Relaxed structures from a DFT study of SiH2I2 adsorbed on Si(111), with one CH3 on each top Si atom

They can include metastable forms and reference structures, such as a clean host or a free molecule. Learned potentials proposed many of the starting structures, and made any amorphous part.

A slab (C9H38I2Si55), relaxed in r2SCAN+rVV10 with the first 27 atoms held:
104
Lattice="11.531 0 0 -5.7655 9.9862 0 0 0 32" pbc="T T F"
H 1.919 1.111 5
H 5.762 1.111 5
H 9.606 1.111 5
H -0.003 4.44 5
H 3.841 4.44 5
H 7.684 4.44 5
H -1.925 7.769 5
H 1.919 7.769 5
H 5.762 7.769 5
Si 1.922 1.11 6.495
Si 5.766 1.11 6.495
Si 9.609 1.11 6.495
Si 0 4.438 6.495
Si 3.844 4.438 6.495
Si 7.687 4.438 6.495
Si -1.922 7.767 6.495
Si 1.922 7.767 6.495
Si 5.766 7.767 6.495
Si 0 0 7.28
Si 3.844 0 7.28
Si 7.687 0 7.28
Si -1.922 3.329 7.28
Si 1.922 3.329 7.28
Si 5.766 3.329 7.28
Si -3.844 6.657 7.28
Si 0 6.657 7.28
Si 3.844 6.657 7.28
Si -0.001 0.001 9.629
Si 3.844 0.001 9.628
Si 7.686 0.001 9.629
Si -1.923 3.329 9.629
Si 1.921 3.329 9.629
Si 5.766 3.328 9.628
Si -3.844 6.658 9.629
Si -0.001 6.658 9.629
Si 3.843 6.657 9.629
Si -0.001 2.219 10.415
Si 3.844 2.22 10.414
Si 7.688 2.219 10.416
Si -1.922 5.548 10.416
Si 1.921 5.548 10.415
Si 5.766 5.547 10.412
Si -3.842 8.877 10.412
Si 0 8.876 10.416
Si 3.843 8.877 10.412
Si -0.001 2.218 12.765
Si 3.845 2.219 12.763
Si 7.688 2.218 12.767
Si -1.922 5.548 12.767
Si 1.921 5.545 12.764
Si 5.766 5.545 12.761
Si -3.842 8.877 12.76
Si -0.002 8.875 12.767
Si 3.842 8.876 12.76
Si 5.767 7.766 13.541
Si 1.924 1.11 13.552
Si 5.766 1.109 13.557
Si 9.61 1.107 13.559
Si -0.001 4.436 13.557
Si 3.844 4.438 13.555
Si 7.687 4.437 13.557
Si -1.924 7.766 13.56
Si 1.922 7.765 13.553
C 5.766 7.769 15.443
C 1.921 1.112 15.457
C 5.765 1.111 15.464
C 9.613 1.102 15.466
C 0 4.437 15.464
C 3.845 4.442 15.461
C 7.683 4.44 15.463
C -1.925 7.77 15.466
C 1.929 7.767 15.46
H 0.907 1.003 15.844
H 2.333 2.044 15.848
H 6.668 4.326 15.849
H 4.258 5.375 15.85
H 2.539 6.949 15.848
H 6.386 6.963 15.839
H 4.753 7.631 15.827
H 2.337 8.704 15.845
H 6.15 8.712 15.836
H 2.518 0.288 15.852
H 6.372 0.293 15.855
H 10.22 0.283 15.856
H 4.753 0.996 15.854
H 8.6 0.986 15.857
H 6.171 2.047 15.852
H 10.02 2.035 15.86
H 0.606 3.618 15.855
H 4.448 3.623 15.856
H 8.287 3.621 15.857
H -1.013 4.322 15.854
H 2.833 4.333 15.854
H 0.406 5.372 15.854
H 8.085 5.375 15.856
H -1.321 6.95 15.859
H -2.938 7.66 15.86
H 0.919 7.652 15.857
H -1.516 8.705 15.854
H 3.71 8.067 18.062
I 5.803 5.786 18.977
I -5.275 9.803 19.007
Si 4.686 7.946 19.163
H 4.028 8.008 20.483

A slab (C9H38I2Si55), relaxed in r2SCAN+rVV10 with the first 27 atoms held:
104
Lattice="11.531 0 0 -5.7655 9.9862 0 0 0 32" pbc="T T F"
H 1.919 1.111 5
H 5.762 1.111 5
H 9.606 1.111 5
H -0.003 4.44 5
H 3.841 4.44 5
H 7.684 4.44 5
H -1.925 7.769 5
H 1.919 7.769 5
H 5.762 7.769 5
Si 1.922 1.11 6.495
Si 5.766 1.11 6.495
Si 9.609 1.11 6.495
Si 0 4.438 6.495
Si 3.844 4.438 6.495
Si 7.687 4.438 6.495
Si -1.922 7.767 6.495
Si 1.922 7.767 6.495
Si 5.766 7.767 6.495
Si 0 0 7.28
Si 3.844 0 7.28
Si 7.687 0 7.28
Si -1.922 3.329 7.28
Si 1.922 3.329 7.28
Si 5.766 3.329 7.28
Si -3.844 6.657 7.28
Si 0 6.657 7.28
Si 3.844 6.657 7.28
Si -0.001 0.001 9.629
Si 3.843 0 9.629
Si 7.687 0.001 9.629
Si -1.922 3.33 9.628
Si 1.92 3.33 9.629
Si 5.765 3.33 9.629
Si -3.845 6.658 9.629
Si 0 6.657 9.628
Si 3.842 6.659 9.629
Si -0.001 2.22 10.416
Si 3.842 2.22 10.411
Si 7.688 2.22 10.412
Si -1.922 5.549 10.414
Si 1.922 5.548 10.416
Si 5.764 5.549 10.415
Si -3.845 8.877 10.414
Si 0 8.876 10.412
Si 3.843 8.877 10.416
Si -0.003 2.219 12.767
Si 3.841 2.22 12.759
Si 7.689 2.221 12.76
Si -1.921 5.549 12.764
Si 1.922 5.547 12.767
Si 5.764 5.548 12.765
Si -3.845 8.875 12.764
Si 0 8.875 12.761
Si 3.843 8.877 12.767
Si 5.766 1.11 13.54
Si 1.921 1.109 13.552
Si 9.607 1.11 13.559
Si 0 4.439 13.557
Si 3.844 4.436 13.558
Si 7.688 4.439 13.553
Si -1.922 7.768 13.556
Si 1.921 7.767 13.556
Si 5.765 7.766 13.557
C 5.764 1.114 15.443
C 1.929 1.111 15.46
C 9.605 1.114 15.466
C -0.002 4.441 15.464
C 3.845 4.432 15.465
C 7.685 4.442 15.458
C -1.921 7.774 15.462
C 1.917 7.769 15.462
C 5.765 7.767 15.463
H 2.537 0.291 15.847
H 6.383 0.307 15.839
H 4.751 0.978 15.826
H 2.338 2.047 15.845
H 6.151 2.056 15.834
H 6.67 4.334 15.845
H 8.096 5.375 15.848
H 0.902 7.654 15.848
H 10.209 0.294 15.859
H 0.918 0.997 15.856
H 8.592 1.002 15.859
H 10.013 2.049 15.854
H 0.606 3.623 15.856
H 4.451 3.612 15.856
H 8.281 3.619 15.855
H -1.014 4.325 15.853
H 2.832 4.317 15.856
H 0.403 5.377 15.852
H 4.253 5.364 15.86
H 6.372 6.949 15.855
H -1.318 6.954 15.857
H 2.522 6.951 15.856
H -2.933 7.665 15.855
H 4.752 7.652 15.854
H -1.507 8.706 15.85
H 2.317 8.705 15.855
H 6.17 8.703 15.853
H 3.693 1.328 18.078
I 6.181 3.158 19.004
I 0.112 9.112 18.971
Si 4.683 1.242 19.171
H 4.034 1.278 20.495

A slab (C9H38I2Si55), relaxed in r2SCAN+rVV10 with the first 27 atoms held:
104
Lattice="11.531 0 0 -5.7655 9.9862 0 0 0 32" pbc="T T F"
H 1.919 1.111 5
H 5.762 1.111 5
H 9.606 1.111 5
H -0.003 4.44 5
H 3.841 4.44 5
H 7.684 4.44 5
H -1.925 7.769 5
H 1.919 7.769 5
H 5.762 7.769 5
Si 1.922 1.11 6.495
Si 5.766 1.11 6.495
Si 9.609 1.11 6.495
Si 0 4.438 6.495
Si 3.844 4.438 6.495
Si 7.687 4.438 6.495
Si -1.922 7.767 6.495
Si 1.922 7.767 6.495
Si 5.766 7.767 6.495
Si 0 0 7.28
Si 3.844 0 7.28
Si 7.687 0 7.28
Si -1.922 3.329 7.28
Si 1.922 3.329 7.28
Si 5.766 3.329 7.28
Si -3.844 6.657 7.28
Si 0 6.657 7.28
Si 3.844 6.657 7.28
Si 0 0 9.628
Si 3.843 0 9.629
Si 7.686 0 9.628
Si -1.922 3.33 9.629
Si 1.923 3.329 9.629
Si 5.763 3.33 9.628
Si -3.844 6.658 9.63
Si 0 6.658 9.629
Si 3.843 6.656 9.628
Si 0.002 2.22 10.411
Si 3.844 2.219 10.417
Si 7.686 2.221 10.409
Si -1.921 5.548 10.415
Si 1.922 5.547 10.416
Si 5.766 5.549 10.416
Si -3.843 8.877 10.416
Si 0 8.877 10.415
Si 3.844 8.875 10.41
Si 0.004 2.22 12.759
Si 3.844 2.218 12.768
Si 7.684 2.221 12.757
Si -1.921 5.548 12.765
Si 1.921 5.546 12.767
Si 5.764 5.548 12.767
Si -3.844 8.876 12.766
Si -0.001 8.875 12.766
Si 3.843 8.871 12.758
Si 9.61 1.108 13.529
Si 1.922 1.109 13.559
Si 5.768 1.108 13.557
Si -0.001 4.436 13.559
Si 3.844 4.437 13.559
Si 7.688 4.438 13.553
Si -1.922 7.766 13.558
Si 1.922 7.765 13.556
Si 5.765 7.768 13.558
C 9.594 1.11 15.432
C 1.918 1.113 15.465
C 5.777 1.111 15.465
C 0.001 4.431 15.465
C 3.846 4.439 15.465
C 7.694 4.438 15.46
C -1.919 7.768 15.464
C 1.927 7.77 15.462
C 5.761 7.776 15.464
H 10.205 0.302 15.838
H 8.573 0.981 15.796
H 9.981 2.052 15.826
H 8.316 3.627 15.844
H 8.089 5.377 15.85
H 2.338 8.705 15.848
H 2.519 0.291 15.86
H 6.38 0.288 15.854
H 0.905 1.005 15.857
H 4.766 1.004 15.863
H 2.329 2.046 15.854
H 6.192 2.045 15.85
H 0.602 3.607 15.854
H 4.453 3.619 15.855
H -1.011 4.319 15.86
H 2.834 4.324 15.858
H 6.686 4.306 15.857
H 0.412 5.362 15.859
H 4.255 5.373 15.854
H -1.313 6.949 15.855
H 2.532 6.951 15.854
H 6.369 6.96 15.86
H -2.931 7.654 15.857
H 0.915 7.659 15.857
H 4.748 7.659 15.853
H -1.512 8.704 15.852
H 6.164 8.713 15.853
H 7.996 2.366 17.999
H 2.745 9.974 18.252
Si 8.633 1.336 18.843
I -0.527 1.873 19.06
I 7.507 1.326 21.003
